Relaxed structures from a DFT study of one Ne atom on free-standing monolayer 1H-WS2 with two S vacancies, one in each face and as close as they can be

They can include metastable forms, forms that only their symmetry keeps from distorting, and reference structures, such as a clean host or a free molecule. Many lattices were held, and may come from another functional. Learned potentials proposed many of the starting structures, and made any amorphous part.

A sheet (1 Ne, 52 S and 27 W atoms), relaxed in r2SCAN+rVV10:
80
Lattice="14.2861 8.2481 0 -14.2861 8.2481 0 0 0 17" pbc="T T F"
S -1.542 2.639 4.793
S 1.543 2.639 4.793
S -4.75 2.742 4.79
S 4.75 2.742 4.79
S -9.555 5.516 4.792
S -6.355 5.501 4.791
S -3.164 5.47 4.789
S 0 5.463 4.793
S 3.164 5.47 4.789
S 6.355 5.501 4.791
S 9.555 5.516 4.792
S -4.762 8.248 4.793
S -1.586 8.242 4.791
S 1.587 8.242 4.791
S 4.762 8.248 4.793
S -11.229 8.265 4.793
S -7.967 8.254 4.789
S 7.967 8.254 4.789
S 11.23 8.265 4.793
S -6.345 11.001 4.791
S -3.155 11.021 4.789
S 0 11.012 4.789
S 3.155 11.021 4.789
S 6.345 11.001 4.791
S -1.514 13.841 4.793
S 1.514 13.841 4.793
W -1.416 0.818 6.347
W 1.416 0.818 6.347
W -3.153 3.626 6.347
W 0 3.606 6.347
W 3.153 3.626 6.347
W -6.347 3.664 6.347
W 6.347 3.664 6.347
W -11.164 6.445 6.347
W -7.954 6.422 6.347
W -4.756 6.405 6.346
W -1.584 6.396 6.347
W 1.584 6.396 6.347
W 4.756 6.405 6.347
W 7.955 6.422 6.346
W 11.164 6.445 6.347
W -9.569 9.166 6.347
W -6.361 9.164 6.346
W -3.169 9.175 6.346
W 0 9.168 6.346
W 3.169 9.175 6.346
W 6.362 9.164 6.346
W 9.569 9.166 6.347
W -4.747 11.926 6.346
W 4.747 11.926 6.347
W -1.563 11.953 6.346
W 1.563 11.953 6.347
W 0 14.861 6.347
S -1.543 2.639 7.901
S 1.543 2.639 7.901
S -4.75 2.742 7.904
S 4.75 2.742 7.904
S -9.554 5.516 7.901
S -6.355 5.501 7.902
S -3.164 5.47 7.904
S 0 5.464 7.901
S 3.164 5.47 7.904
S 6.355 5.501 7.902
S 9.554 5.516 7.901
S -4.762 8.248 7.9
S -1.586 8.242 7.902
S 1.587 8.242 7.902
S 4.762 8.248 7.9
S -11.229 8.265 7.9
S -7.967 8.254 7.904
S 7.967 8.254 7.904
S 11.229 8.265 7.9
S -6.344 11.001 7.902
S -3.155 11.021 7.904
S 0 11.012 7.903
S 3.155 11.021 7.904
S 6.345 11.001 7.902
S -1.514 13.841 7.9
S 1.514 13.841 7.901
Ne 0.32 1.44 12.211

A sheet (1 Ne, 52 S and 27 W atoms), relaxed in r2SCAN+rVV10:
80
Lattice="14.2861 8.2481 0 -14.2861 8.2481 0 0 0 17" pbc="T T F"
S -1.544 2.64 5.912
S 1.543 2.64 5.912
S -4.75 2.742 5.911
S 4.75 2.743 5.911
S -9.554 5.516 5.913
S -6.355 5.501 5.913
S -3.165 5.47 5.911
S 0 5.464 5.913
S 3.164 5.47 5.911
S 6.355 5.501 5.913
S 9.554 5.516 5.914
S -4.762 8.248 5.916
S -1.587 8.242 5.913
S 1.586 8.242 5.913
S 4.762 8.248 5.915
S -11.228 8.265 5.912
S -7.967 8.254 5.911
S 7.967 8.254 5.911
S 11.228 8.265 5.912
S -6.345 11.001 5.913
S -3.155 11.021 5.911
S 0 11.011 5.911
S 3.155 11.021 5.911
S 6.344 11.001 5.913
S -1.515 13.839 5.912
S 1.514 13.84 5.912
W -1.416 0.817 7.463
W 1.416 0.818 7.463
W -3.153 3.626 7.468
W 0 3.605 7.466
W 3.153 3.626 7.468
W -6.347 3.664 7.469
W 6.347 3.664 7.469
W -11.164 6.446 7.466
W -7.955 6.422 7.468
W -4.756 6.404 7.469
W -1.584 6.396 7.468
W 1.584 6.396 7.468
W 4.755 6.405 7.469
W 7.955 6.422 7.469
W 11.164 6.446 7.467
W -9.57 9.166 7.467
W -6.362 9.164 7.469
W -3.169 9.175 7.469
W 0 9.168 7.469
W 3.169 9.175 7.469
W 6.361 9.164 7.469
W 9.569 9.166 7.468
W -4.747 11.926 7.469
W 4.747 11.926 7.468
W -1.564 11.953 7.468
W 1.563 11.953 7.468
W 0 14.861 7.463
S -1.542 2.636 9.02
S 1.542 2.636 9.02
S -4.749 2.742 9.025
S 4.749 2.742 9.025
S -9.556 5.517 9.022
S -6.355 5.501 9.024
S -3.164 5.469 9.026
S 0 5.462 9.022
S 3.164 5.469 9.026
S 6.355 5.501 9.024
S 9.555 5.517 9.022
S -4.762 8.248 9.022
S -1.587 8.242 9.024
S 1.586 8.242 9.024
S 4.762 8.248 9.022
S -11.232 8.265 9.02
S -7.968 8.254 9.026
S 7.967 8.254 9.026
S 11.232 8.265 9.02
S -6.345 11.001 9.024
S -3.155 11.021 9.026
S 0 11.012 9.025
S 3.154 11.021 9.026
S 6.344 11.001 9.024
S -1.512 13.843 9.02
S 1.512 13.843 9.02
Ne 0.049 0.031 11.089
